Relaxed structures: AuAl2 with Bi on 4 of 14 Al sites

The cell and atoms relaxed within their starting symmetry. The learned potential PET-MAD chose the sites of any additives.

The crystal (Al10Au7Bi4), relaxed in r2SCAN:
{"group": "P-1", "cell": {"a": 7.386, "b": 7.451, "c": 8.499, "alpha": 92.78, "beta": 96.17, "gamma": 100.39}, "sites": [["Al", "2i", 0.0431, 0.8313, 0.9062], ["Al", "2i", 0.1172, 0.006, 0.3752], ["Al", "2i", 0.2393, 0.7217, 0.1883], ["Al", "2i", 0.3183, 0.3859, 0.029], ["Al", "2i", 0.4059, 0.0511, 0.846], ["Au", "1c", 0, 0.5, 0], ["Au", "2i", 0.1711, 0.8514, 0.6364], ["Au", "2i", 0.2692, 0.0527, 0.1139], ["Au", "2i", 0.4592, 0.384, 0.7616], ["Bi", "2i", 0.0797, 0.4226, 0.6598], ["Bi", "2i", 0.4853, 0.2717, 0.4064]]}
